Relaxed structures from a DFT study of Au on S's site in free-standing monolayer 1T-SnS2

They can include metastable forms and reference structures, such as a clean host or a free molecule. Learned potentials proposed many of the starting structures, and made any amorphous part.

A slab (AuS71Sn36, charge -2, net moment 3 μB), relaxed in r2SCAN+rVV10:
108
Lattice="21.931 0 0 -10.9655 18.9928 0 0 0 19" pbc="T T F"
S 1.861 1.034 7.954
S 20.072 1.036 7.955
S 5.49 1.06 7.989
S 9.137 1.059 7.986
S 12.795 1.06 7.987
S 16.441 1.061 7.99
S 3.694 4.242 7.971
S 7.318 4.218 7.991
S 10.966 4.223 7.998
S 14.616 4.218 7.995
S 18.24 4.242 7.977
S -0.001 4.259 7.955
S -1.836 7.39 7.993
S 1.836 7.39 7.99
S 5.484 7.394 7.992
S 9.15 7.393 8
S 12.784 7.393 8.003
S 16.448 7.393 7.998
S -3.659 10.548 7.993
S 3.659 10.548 7.989
S 10.967 10.54 8.005
S 0 10.556 7.983
S 7.314 10.551 8
S 14.619 10.55 8.004
S -5.487 13.715 7.993
S -1.823 13.719 7.986
S 1.823 13.719 7.984
S 5.488 13.715 7.99
S 9.134 13.713 7.997
S 12.799 13.712 7.999
S 10.966 16.839 7.977
S -7.311 16.872 7.993
S -3.651 16.878 7.982
S 0 16.876 7.983
S 3.651 16.879 7.981
S 7.312 16.872 7.992
Sn 1.881 3.195 9.389
Sn 20.053 3.195 9.394
Sn 10.966 18.933 9.393
Sn 10.966 -0.001 9.455
Sn 5.504 3.162 9.461
Sn 9.144 3.165 9.463
Sn 12.788 3.165 9.465
Sn 16.429 3.162 9.465
Sn -3.662 6.349 9.467
Sn 0.001 6.336 9.464
Sn 3.664 6.349 9.462
Sn 7.316 6.334 9.467
Sn 10.966 6.332 9.474
Sn 14.616 6.333 9.471
Sn -5.484 9.501 9.471
Sn -1.826 9.5 9.459
Sn 1.827 9.5 9.456
Sn 5.486 9.501 9.466
Sn 9.14 9.496 9.476
Sn 12.793 9.496 9.478
Sn -7.307 12.658 9.471
Sn -3.654 12.662 9.461
Sn 0.001 12.662 9.453
Sn 3.655 12.662 9.458
Sn 7.308 12.658 9.468
Sn 10.966 12.656 9.473
Sn -9.125 15.811 9.468
Sn -5.478 15.826 9.459
Sn -1.827 15.827 9.452
Sn 1.828 15.827 9.451
Sn 5.479 15.826 9.457
Sn 9.126 15.812 9.467
Sn -7.305 18.99 9.463
Sn -3.652 18.99 9.454
Sn 3.652 18.99 9.455
Sn 7.305 18.99 9.463
S 3.698 2.1 10.933
S 7.316 2.118 10.93
S 10.965 2.109 10.935
S 14.615 2.117 10.933
S 18.236 2.098 10.936
S -1.836 5.316 10.938
S 1.84 5.316 10.934
S 5.478 5.272 10.927
S 9.146 5.271 10.939
S 12.785 5.27 10.941
S 16.454 5.271 10.933
S -3.663 8.441 10.937
S 3.665 8.441 10.932
S 7.311 8.449 10.941
S 10.965 8.44 10.946
S 14.62 8.449 10.945
S 0.002 8.451 10.929
S -5.481 11.607 10.943
S -1.819 11.609 10.928
S 1.822 11.608 10.926
S 5.482 11.607 10.938
S 9.13 11.601 10.944
S 12.801 11.601 10.946
S -7.313 14.765 10.938
S -3.648 14.778 10.928
S 0.001 14.772 10.92
S 3.649 14.777 10.926
S 7.314 14.765 10.935
S 10.966 14.78 10.934
S -9.107 17.911 10.937
S -5.473 17.933 10.928
S -1.828 17.931 10.924
S 1.829 17.93 10.924
S 5.473 17.932 10.927
S 9.109 17.91 10.937
Au 0.005 2.112 11.046

A slab (AuS71Sn36, charge +1), relaxed in HSE06:
108
Lattice="21.9573 0 0 -10.9787 19.0156 0 0 0 19" pbc="T T F"
S 10.979 16.863 7.948
S 1.815 1.067 7.977
S 5.484 1.059 8.01
S 9.148 1.058 8.021
S 12.81 1.058 8.021
S 16.474 1.06 8.01
S 20.142 1.067 7.978
S 0 4.208 7.981
S 3.695 4.247 7.954
S 7.33 4.229 8.004
S 10.979 4.227 8.016
S 14.628 4.229 8.005
S 18.262 4.248 7.955
S -1.828 7.389 8.011
S 1.828 7.389 8.01
S 5.497 7.402 8.003
S 9.152 7.396 8.01
S 12.806 7.396 8.011
S 16.46 7.402 8.004
S -3.659 10.563 8.019
S 0 10.561 8.02
S 3.659 10.563 8.018
S 7.319 10.564 8.011
S 10.979 10.56 8.007
S 14.638 10.564 8.012
S -5.49 13.735 8.017
S -1.83 13.734 8.022
S 1.83 13.734 8.021
S 5.49 13.735 8.016
S 9.146 13.724 7.999
S 12.812 13.724 7.999
S -7.323 16.908 8.007
S -3.662 16.906 8.02
S 0 16.904 8.023
S 3.662 16.906 8.02
S 7.323 16.908 8.007
Sn 1.902 3.211 9.344
Sn 20.055 3.211 9.344
Sn 10.979 18.935 9.339
Sn 5.519 3.174 9.445
Sn 16.438 3.174 9.446
Sn 3.678 6.363 9.445
Sn 18.279 6.363 9.446
Sn 9.138 15.82 9.44
Sn 12.819 15.82 9.44
Sn 10.979 -0.002 9.473
Sn 9.156 3.171 9.468
Sn 12.801 3.171 9.468
Sn 7.329 6.345 9.458
Sn 10.979 6.341 9.466
Sn 14.629 6.345 9.459
Sn 0 6.352 9.458
Sn -5.494 9.515 9.465
Sn -1.83 9.516 9.469
Sn 1.83 9.516 9.468
Sn 5.494 9.515 9.464
Sn 9.15 9.508 9.462
Sn 12.807 9.508 9.463
Sn -7.316 12.671 9.463
Sn -3.658 12.679 9.47
Sn 0 12.68 9.473
Sn 3.658 12.679 9.469
Sn 7.316 12.671 9.462
Sn 10.979 12.667 9.453
Sn -5.483 15.843 9.466
Sn -1.827 15.846 9.474
Sn 1.827 15.846 9.473
Sn 5.483 15.843 9.466
Sn -7.309 19.01 9.456
Sn -3.653 19.012 9.469
Sn 3.653 19.012 9.469
Sn 7.309 19.01 9.456
S 3.621 2.128 10.878
S 7.309 2.114 10.916
S 10.979 2.113 10.923
S 14.648 2.114 10.916
S 18.336 2.128 10.879
S -1.824 5.242 10.88
S 1.824 5.242 10.879
S 5.478 5.276 10.896
S 9.145 5.282 10.915
S 12.812 5.282 10.916
S 16.479 5.276 10.897
S -3.656 8.444 10.915
S 0 8.44 10.917
S 3.656 8.444 10.914
S 7.317 8.45 10.913
S 10.978 8.453 10.915
S 14.641 8.45 10.914
S -5.49 11.622 10.92
S -1.83 11.619 10.923
S 1.83 11.619 10.922
S 5.49 11.622 10.919
S 9.15 11.626 10.91
S 12.807 11.626 10.911
S -7.326 14.799 10.911
S -3.663 14.792 10.922
S 0 14.79 10.925
S 3.663 14.792 10.922
S 7.326 14.799 10.911
S 10.979 14.802 10.891
S -9.182 17.985 10.875
S -5.501 17.966 10.916
S -1.833 17.961 10.924
S 1.833 17.96 10.924
S 5.501 17.965 10.916
S 9.182 17.985 10.875
Au 0 2.114 11.052

A slab (AuS71Sn36, net moment 1 μB), relaxed in HSE06:
108
Lattice="21.9573 0 0 -10.9787 19.0156 0 0 0 19" pbc="T T F"
S 0 4.23 7.915
S 3.709 4.249 7.936
S 18.248 4.25 7.936
S 5.491 1.047 8.022
S 16.466 1.047 8.022
S 1.87 1.056 8.007
S 9.152 1.054 8.014
S 12.806 1.054 8.014
S 20.087 1.056 8.007
S 7.331 4.224 7.996
S 10.979 4.225 8.006
S 14.626 4.224 7.996
S -1.837 7.403 7.953
S 1.837 7.403 7.953
S 5.508 7.409 7.976
S 9.154 7.402 8.001
S 12.803 7.402 8.001
S 16.45 7.409 7.975
S -3.665 10.571 7.987
S 0 10.572 7.976
S 3.665 10.571 7.987
S 7.326 10.573 8.008
S 10.979 10.576 8.023
S 14.631 10.573 8.008
S -5.489 13.736 8.015
S -1.83 13.737 8.002
S 1.83 13.737 8.003
S 5.489 13.736 8.016
S 9.154 13.743 8.047
S 12.803 13.743 8.047
S -7.321 16.893 8.038
S -3.658 16.896 8.015
S 0 16.902 8.011
S 3.658 16.896 8.015
S 7.32 16.892 8.038
S 10.979 16.895 8.089
Sn 1.896 3.199 9.311
Sn 20.061 3.199 9.311
Sn 5.512 3.165 9.446
Sn 16.445 3.165 9.446
Sn 0 6.343 9.386
Sn 7.326 6.342 9.442
Sn 14.631 6.342 9.441
Sn 3.675 6.36 9.405
Sn 18.282 6.36 9.404
Sn -5.493 9.515 9.441
Sn -1.829 9.513 9.419
Sn 1.829 9.513 9.419
Sn 5.493 9.515 9.441
Sn 0 12.68 9.444
Sn 9.154 3.168 9.46
Sn 12.803 3.168 9.459
Sn 10.979 6.34 9.454
Sn 9.151 9.511 9.464
Sn 12.806 9.511 9.463
Sn -7.315 12.675 9.474
Sn -3.659 12.679 9.452
Sn 3.659 12.679 9.452
Sn 7.315 12.675 9.474
Sn 10.979 12.679 9.497
Sn -9.135 15.835 9.521
Sn -5.487 15.846 9.475
Sn -1.829 15.846 9.46
Sn 1.829 15.846 9.461
Sn 5.487 15.846 9.475
Sn 9.135 15.835 9.522
Sn -7.32 19.007 9.488
Sn -3.654 19.011 9.467
Sn 0 19.013 9.464
Sn 3.654 19.011 9.467
Sn 7.32 19.007 9.488
Sn 10.979 18.97 9.574
S -1.831 5.278 10.828
S 1.83 5.278 10.829
S 7.324 2.124 10.914
S 10.979 2.116 10.914
S 14.633 2.124 10.914
S 3.641 2.151 10.889
S 18.316 2.151 10.888
S 5.481 5.29 10.874
S 9.146 5.286 10.902
S 12.811 5.286 10.902
S 16.477 5.29 10.874
S -3.653 8.445 10.873
S 0 8.438 10.857
S 3.653 8.445 10.874
S 7.312 8.446 10.898
S 10.979 8.446 10.91
S 14.645 8.446 10.897
S -5.475 11.605 10.908
S -1.826 11.609 10.889
S 1.825 11.61 10.889
S 5.475 11.605 10.909
S 9.143 11.606 10.929
S 12.814 11.606 10.928
S -7.294 14.76 10.94
S -3.651 14.784 10.914
S 0 14.784 10.907
S 3.65 14.784 10.914
S 7.294 14.761 10.94
S -5.469 17.966 10.925
S -1.822 17.959 10.916
S 1.822 17.959 10.916
S 5.468 17.966 10.925
S 10.979 14.774 10.964
S -9.031 17.891 11.003
S 9.031 17.891 11.004
Au 0 2.265 11.085

A slab (AuS71Sn36, net moment 1 μB), relaxed in HSE06:
108
Lattice="21.9573 0 0 -10.9787 19.0156 0 0 0 19" pbc="T T F"
S -0.002 4.231 7.916
S 3.705 4.248 7.934
S 18.248 4.25 7.94
S 1.835 7.4 7.948
S 1.868 1.058 8.003
S 5.49 1.05 8.011
S 9.153 1.058 8.003
S 12.808 1.058 8.007
S 16.468 1.051 8.019
S 20.087 1.058 8.006
S 7.33 4.224 7.99
S 10.98 4.225 8.002
S 14.628 4.224 7.997
S -1.837 7.399 7.952
S 5.506 7.406 7.966
S 9.155 7.398 7.992
S 12.804 7.398 7.995
S 16.451 7.405 7.973
S -3.664 10.566 7.972
S 0 10.568 7.962
S 3.664 10.568 7.97
S 7.326 10.57 7.989
S 10.979 10.571 8.004
S 14.632 10.568 7.991
S -5.488 13.734 7.992
S -1.83 13.735 7.98
S 1.83 13.736 7.981
S 5.489 13.736 7.993
S 9.154 13.743 8.023
S 12.803 13.742 8.023
S -7.321 16.895 8.019
S -3.658 16.899 7.994
S 0.001 16.906 7.991
S 3.659 16.901 7.999
S 7.321 16.897 8.023
S 10.978 16.901 8.074
Sn 1.894 3.198 9.313
Sn 20.062 3.199 9.312
Sn 5.512 3.165 9.44
Sn 16.446 3.166 9.449
Sn 0 6.343 9.387
Sn 7.326 6.342 9.434
Sn 10.979 6.34 9.449
Sn 14.631 6.342 9.441
Sn 3.675 6.36 9.4
Sn 18.283 6.36 9.407
Sn -5.492 9.514 9.43
Sn -1.829 9.513 9.409
Sn 1.83 9.513 9.407
Sn 5.493 9.514 9.426
Sn 9.151 9.51 9.447
Sn 12.806 9.51 9.449
Sn -7.315 12.673 9.449
Sn -3.659 12.678 9.43
Sn 0 12.679 9.423
Sn 3.659 12.679 9.43
Sn 7.315 12.674 9.45
Sn -1.828 15.846 9.438
Sn 1.829 15.846 9.44
Sn 9.154 3.168 9.453
Sn 12.803 3.168 9.458
Sn 10.979 12.678 9.473
Sn -9.135 15.834 9.5
Sn -5.486 15.845 9.451
Sn 5.487 15.846 9.455
Sn 9.135 15.834 9.502
Sn -7.319 19.006 9.476
Sn -3.654 19.011 9.452
Sn 0 19.013 9.451
Sn 3.655 19.011 9.458
Sn 7.32 19.006 9.483
Sn 10.979 18.968 9.571
S -1.83 5.277 10.831
S 1.833 5.281 10.828
S 3.644 2.147 10.884
S 7.325 2.121 10.905
S 10.978 2.113 10.907
S 14.633 2.121 10.912
S 18.318 2.148 10.89
S 5.482 5.29 10.869
S 9.146 5.286 10.896
S 12.81 5.287 10.9
S 16.476 5.291 10.877
S -3.653 8.449 10.868
S 0.001 8.442 10.85
S 3.655 8.449 10.863
S 7.312 8.449 10.885
S 10.978 8.449 10.899
S 14.644 8.45 10.889
S -5.475 11.608 10.889
S -1.826 11.613 10.871
S 1.826 11.613 10.871
S 5.476 11.608 10.888
S 9.143 11.608 10.907
S 12.815 11.609 10.907
S -7.293 14.758 10.916
S -3.65 14.783 10.89
S 0 14.784 10.884
S 3.65 14.783 10.893
S 7.294 14.757 10.918
S 10.979 14.771 10.941
S -5.467 17.961 10.907
S -1.823 17.955 10.898
S 1.822 17.955 10.901
S 5.468 17.961 10.914
S -9.028 17.884 10.991
S 9.029 17.882 10.994
Au 0.001 2.26 11.084

A slab (AuS71Sn36, charge -1), relaxed in HSE06:
108
Lattice="21.9573 0 0 -10.9787 19.0156 0 0 0 19" pbc="T T F"
S 9.152 1.057 7.93
S 12.812 1.059 7.94
S 3.687 4.239 7.912
S 7.319 4.218 7.93
S 10.981 4.223 7.931
S 14.638 4.219 7.944
S 18.253 4.247 7.913
S -0.006 4.252 7.861
S -1.84 7.406 7.877
S 1.836 7.408 7.868
S 5.506 7.405 7.89
S 9.154 7.399 7.917
S 12.807 7.398 7.924
S 16.45 7.405 7.904
S -3.666 10.57 7.889
S -0.001 10.574 7.872
S 3.665 10.574 7.881
S 7.329 10.575 7.916
S 10.98 10.583 7.95
S 14.63 10.572 7.924
S -5.487 13.739 7.927
S -1.83 13.738 7.895
S 1.832 13.74 7.896
S 5.489 13.744 7.928
S -3.661 16.894 7.926
S 0.003 16.906 7.909
S 3.664 16.898 7.935
S 1.877 1.047 8.049
S 5.477 1.043 7.985
S 16.481 1.046 8
S 20.073 1.055 8.045
S 9.164 13.764 8.01
S 12.795 13.761 8.01
S -7.33 16.894 8.01
S 7.329 16.897 8.016
S 10.979 16.915 8.174
Sn 1.865 3.187 9.318
Sn 20.079 3.193 9.299
Sn 0.002 6.341 9.316
Sn -3.671 6.361 9.345
Sn 3.67 6.36 9.334
Sn -1.829 9.514 9.323
Sn 1.831 9.514 9.317
Sn 5.491 9.515 9.342
Sn -3.661 12.681 9.349
Sn 0.001 12.682 9.333
Sn 3.662 12.682 9.348
Sn 5.498 3.158 9.405
Sn 9.15 3.168 9.382
Sn 12.806 3.168 9.393
Sn 16.456 3.159 9.421
Sn 7.322 6.339 9.36
Sn 10.978 6.34 9.373
Sn 14.634 6.34 9.375
Sn -5.491 9.514 9.354
Sn 9.152 9.512 9.377
Sn 12.805 9.512 9.383
Sn -7.314 12.674 9.393
Sn 7.314 12.674 9.39
Sn -5.492 15.85 9.405
Sn -1.83 15.85 9.355
Sn 1.832 15.85 9.36
Sn 5.493 15.851 9.412
Sn -3.655 19.011 9.389
Sn 0 19.013 9.373
Sn 3.656 19.011 9.404
Sn 10.979 12.687 9.45
Sn -9.133 15.843 9.536
Sn 9.134 15.844 9.539
Sn -7.332 19.002 9.495
Sn 7.336 19.002 9.503
Sn 10.983 18.973 9.83
S 7.345 2.128 10.849
S 10.977 2.115 10.833
S -1.841 5.325 10.782
S 1.848 5.341 10.781
S 5.492 5.307 10.809
S 9.149 5.29 10.821
S 12.803 5.291 10.83
S 16.467 5.307 10.823
S 7.311 8.449 10.805
S 10.977 8.441 10.827
S -3.656 8.463 10.792
S 0.001 8.459 10.766
S 3.659 8.465 10.78
S 14.644 8.45 10.817
S -5.462 11.596 10.816
S -1.822 11.616 10.784
S 1.824 11.615 10.781
S 5.463 11.594 10.81
S -3.636 14.777 10.818
S -0.001 14.783 10.798
S 3.637 14.775 10.822
S -1.808 17.954 10.822
S 1.804 17.954 10.829
S 14.613 2.13 10.864
S 3.675 2.164 10.886
S 18.297 2.168 10.892
S 9.136 11.585 10.855
S 12.82 11.586 10.858
S -7.26 14.711 10.885
S 7.261 14.709 10.887
S -5.417 17.958 10.869
S 5.419 17.958 10.88
S 10.98 14.731 10.966
Au -0.005 2.423 11.139
S -8.843 17.776 11.099
S 8.841 17.773 11.105

A slab (AuS71Sn36, charge -2, net moment 1 μB), relaxed in HSE06:
108
Lattice="21.9573 0 0 -10.9787 19.0156 0 0 0 19" pbc="T T F"
S 16.457 1.049 7.949
S 9.156 1.061 7.9
S 12.8 1.06 7.895
S 7.314 4.227 7.939
S 10.977 4.23 7.913
S 14.642 4.225 7.925
S 0.006 4.305 7.897
S -1.833 7.411 7.893
S 1.84 7.41 7.904
S 5.495 7.393 7.922
S 9.146 7.396 7.92
S 12.808 7.397 7.911
S 16.464 7.394 7.903
S -3.662 10.574 7.862
S 0.004 10.578 7.854
S 3.666 10.572 7.876
S 7.324 10.566 7.907
S 10.977 10.578 7.925
S 14.632 10.568 7.894
S -5.482 13.735 7.883
S -1.828 13.737 7.854
S 1.832 13.736 7.858
S 5.484 13.732 7.891
S -3.651 16.898 7.883
S 0.001 16.908 7.864
S 3.653 16.895 7.882
S 1.933 1.03 7.986
S 20.029 1.025 7.976
S 5.501 1.052 7.96
S 3.681 4.239 7.974
S 18.278 4.239 7.957
S 9.159 13.753 7.963
S 12.798 13.755 7.959
S -7.311 16.893 7.96
S 7.313 16.89 7.959
S 10.98 16.891 8.076
Sn 10.979 0 9.333
Sn -5.486 9.516 9.332
Sn -1.827 9.513 9.314
Sn 1.829 9.513 9.324
Sn 5.488 9.515 9.349
Sn -3.659 12.68 9.31
Sn 0.001 12.68 9.298
Sn 3.661 12.68 9.32
Sn -1.83 15.849 9.31
Sn 1.831 15.849 9.311
Sn 1.854 3.171 9.391
Sn 5.498 3.15 9.425
Sn 9.152 3.168 9.369
Sn 12.807 3.168 9.361
Sn 16.461 3.151 9.409
Sn 20.106 3.17 9.375
Sn 0 6.336 9.376
Sn 7.314 6.338 9.382
Sn 10.979 6.342 9.365
Sn 14.644 6.338 9.365
Sn -3.65 6.36 9.377
Sn 3.651 6.36 9.396
Sn 9.152 9.513 9.369
Sn 12.808 9.513 9.36
Sn -7.312 12.678 9.352
Sn 7.314 12.678 9.362
Sn 10.98 12.694 9.407
Sn -5.487 15.849 9.359
Sn 5.489 15.849 9.361
Sn -3.652 19.012 9.36
Sn 3.654 19.013 9.353
Sn -9.127 15.856 9.472
Sn 9.129 15.856 9.473
Sn -7.319 19.007 9.461
Sn 7.322 19.007 9.454
Sn 10.979 18.996 9.635
S 7.373 2.121 10.838
S 10.981 2.107 10.806
S 14.589 2.123 10.827
S 5.509 5.304 10.844
S 9.161 5.291 10.82
S 12.802 5.291 10.811
S 16.45 5.305 10.826
S 10.982 8.45 10.814
S -3.679 8.494 10.789
S -0.002 8.501 10.779
S 3.679 8.496 10.805
S 7.324 8.46 10.814
S 14.638 8.459 10.798
S -5.469 11.614 10.782
S -1.828 11.635 10.756
S 1.826 11.637 10.763
S 5.471 11.616 10.795
S 9.144 11.599 10.828
S 12.819 11.598 10.821
S -7.269 14.717 10.836
S 7.272 14.719 10.841
S -3.634 14.774 10.775
S 0 14.787 10.755
S 3.635 14.777 10.78
S -5.41 17.936 10.832
S -1.801 17.948 10.785
S 5.411 17.94 10.828
S 1.805 17.95 10.783
S 3.782 2.089 10.92
S 18.175 2.092 10.907
S -1.856 5.439 10.861
S 1.852 5.437 10.872
S 10.98 14.745 10.902
S -8.874 17.788 11.024
S 8.875 17.789 11.022
Au -0.006 2.287 11.146

A slab (AuS71Sn36, charge +1), relaxed in rev-vdW-DF2:
108
Lattice="22.0974 0 0 -11.0487 19.1369 0 0 0 19" pbc="T T F"
S 3.721 4.275 7.947
S 18.376 4.275 7.947
S 1.83 1.069 7.975
S 5.521 1.063 8.009
S 9.207 1.063 8.023
S 12.891 1.063 8.024
S 16.577 1.063 8.01
S 20.268 1.069 7.976
S 0 4.239 7.974
S 7.378 4.255 8.003
S 11.049 4.253 8.017
S 14.72 4.255 8.003
S -1.839 7.439 8.008
S 1.839 7.439 8.008
S 9.211 7.445 8.012
S 12.886 7.445 8.012
S 5.533 7.452 8.003
S 16.565 7.452 8.003
S -3.683 10.632 8.023
S 0 10.631 8.024
S 3.683 10.632 8.023
S 7.366 10.633 8.018
S 11.049 10.628 8.013
S 14.731 10.632 8.017
S -5.525 13.822 8.024
S -1.841 13.822 8.029
S 1.842 13.822 8.03
S 5.525 13.822 8.025
S 9.204 13.811 8.006
S 12.894 13.81 8.005
S -7.368 17.014 8.011
S -3.684 17.012 8.025
S 0 17.011 8.03
S 3.684 17.012 8.026
S 7.368 17.014 8.011
S 11.049 16.968 7.951
Sn 1.916 3.233 9.37
Sn 20.18 3.233 9.37
Sn 11.049 19.052 9.375
Sn 5.554 3.194 9.476
Sn 9.215 3.19 9.503
Sn 12.882 3.191 9.503
Sn 16.543 3.194 9.477
Sn 0 6.393 9.49
Sn 3.702 6.403 9.476
Sn 7.376 6.385 9.492
Sn 11.049 6.381 9.502
Sn 14.722 6.385 9.493
Sn 18.396 6.403 9.476
Sn -5.529 9.575 9.503
Sn -1.841 9.577 9.506
Sn 1.841 9.577 9.505
Sn 5.529 9.576 9.503
Sn 9.209 9.568 9.503
Sn 12.889 9.568 9.503
Sn 11.049 12.747 9.495
Sn -7.362 12.752 9.504
Sn -3.681 12.76 9.513
Sn 0 12.761 9.516
Sn 3.681 12.76 9.513
Sn 7.363 12.752 9.505
Sn -5.517 15.944 9.507
Sn -1.839 15.946 9.516
Sn 1.839 15.946 9.516
Sn 5.517 15.944 9.508
Sn 9.196 15.921 9.479
Sn 12.901 15.92 9.479
Sn -7.354 19.131 9.492
Sn -3.676 19.133 9.507
Sn 0 19.135 9.512
Sn 3.676 19.133 9.507
Sn 7.355 19.131 9.492
S 3.644 2.145 10.944
S 18.454 2.145 10.944
S -1.837 5.273 10.943
S 1.837 5.273 10.943
S -9.241 18.099 10.946
S 9.241 18.099 10.946
S 7.354 2.129 10.985
S 11.049 2.127 10.995
S 14.743 2.129 10.986
S 5.513 5.31 10.962
S 9.203 5.316 10.985
S 12.895 5.316 10.985
S 16.584 5.31 10.963
S -3.679 8.495 10.985
S 0 8.491 10.988
S 3.679 8.495 10.985
S 7.363 8.502 10.985
S 11.049 8.505 10.988
S 14.735 8.502 10.986
S -5.524 11.695 10.996
S -1.841 11.691 10.998
S 1.841 11.691 10.998
S 5.524 11.695 10.996
S 9.209 11.699 10.987
S 12.889 11.699 10.987
S -7.373 14.894 10.987
S -3.686 14.887 10.999
S 0 14.885 11.003
S 3.686 14.887 10.999
S 7.373 14.893 10.987
S 11.049 14.897 10.965
S -5.536 18.082 10.989
S -1.845 18.076 10.999
S 1.845 18.076 10.999
S 5.537 18.082 10.99
Au 0 2.128 11.053

A slab (AuS71Sn36, net moment 1 μB), relaxed in rev-vdW-DF2:
108
Lattice="22.0974 0 0 -11.0487 19.1369 0 0 0 19" pbc="T T F"
S 3.72 4.267 7.946
S 18.376 4.268 7.944
S 1.848 1.079 7.974
S 5.509 1.069 8.006
S 9.217 1.068 8.019
S 12.881 1.068 8.019
S 16.587 1.069 8.006
S 20.248 1.079 7.971
S 0 4.248 7.972
S 11.049 4.243 8.011
S 7.377 4.255 8
S 14.72 4.255 8.001
S -1.832 7.446 7.998
S 1.831 7.445 7.997
S 9.203 7.448 8.002
S 12.895 7.448 8.004
S 5.544 7.457 7.991
S 16.553 7.457 7.992
S -3.683 10.634 8.012
S 0 10.624 8.009
S 3.683 10.633 8.011
S 7.366 10.624 8.004
S 11.049 10.629 8.003
S 14.732 10.624 8.006
S -5.514 13.827 8.012
S -1.849 13.827 8.018
S 1.849 13.827 8.018
S 5.514 13.827 8.011
S 9.215 13.817 7.994
S 12.883 13.817 7.995
S -7.366 17.014 8.004
S -3.683 17.001 8.016
S 0 17.013 8.023
S 3.683 17.002 8.016
S 7.366 17.014 8.003
S 11.049 16.964 7.95
Sn 1.915 3.233 9.375
Sn 20.181 3.233 9.37
Sn 11.048 19.054 9.386
Sn 11.049 -0.002 9.508
Sn 5.554 3.193 9.478
Sn 9.214 3.19 9.501
Sn 12.883 3.19 9.501
Sn 16.543 3.193 9.477
Sn 0 6.394 9.484
Sn 3.702 6.403 9.465
Sn 7.376 6.385 9.486
Sn 11.049 6.381 9.496
Sn 14.722 6.385 9.487
Sn 18.395 6.403 9.465
Sn -5.53 9.576 9.493
Sn -1.842 9.578 9.493
Sn 1.842 9.578 9.492
Sn 5.53 9.576 9.492
Sn 9.209 9.57 9.492
Sn 12.888 9.57 9.493
Sn -7.363 12.754 9.495
Sn -3.682 12.762 9.502
Sn 0 12.763 9.504
Sn 3.682 12.762 9.501
Sn 7.363 12.754 9.493
Sn 11.049 12.75 9.485
Sn -5.519 15.946 9.499
Sn -1.84 15.948 9.508
Sn 1.84 15.948 9.508
Sn 5.519 15.946 9.498
Sn 9.196 15.923 9.475
Sn 12.902 15.923 9.475
Sn -7.358 19.13 9.491
Sn -3.678 19.133 9.503
Sn 3.678 19.134 9.503
Sn 7.358 19.13 9.49
S 3.648 2.149 10.948
S 18.451 2.149 10.946
S -1.83 5.287 10.942
S 1.829 5.289 10.943
S 7.357 2.142 10.987
S 11.049 2.127 10.993
S 14.741 2.142 10.987
S 5.522 5.312 10.958
S 9.195 5.314 10.982
S 12.902 5.314 10.982
S 16.576 5.312 10.959
S -3.679 8.501 10.974
S 0 8.498 10.976
S 3.68 8.501 10.973
S 7.364 8.504 10.976
S 11.048 8.516 10.981
S 14.734 8.504 10.977
S -5.513 11.689 10.988
S -1.849 11.688 10.988
S 1.85 11.688 10.987
S 5.513 11.689 10.986
S 9.218 11.693 10.978
S 12.879 11.694 10.979
S -7.372 14.899 10.981
S -3.686 14.886 10.99
S 0 14.892 10.995
S 3.686 14.886 10.99
S 7.372 14.899 10.98
S 11.049 14.893 10.96
S -9.217 18.079 10.954
S -5.544 18.076 10.988
S -1.835 18.072 10.995
S 1.835 18.072 10.996
S 5.544 18.076 10.987
S 9.215 18.08 10.954
Au -0.003 2.139 11.056
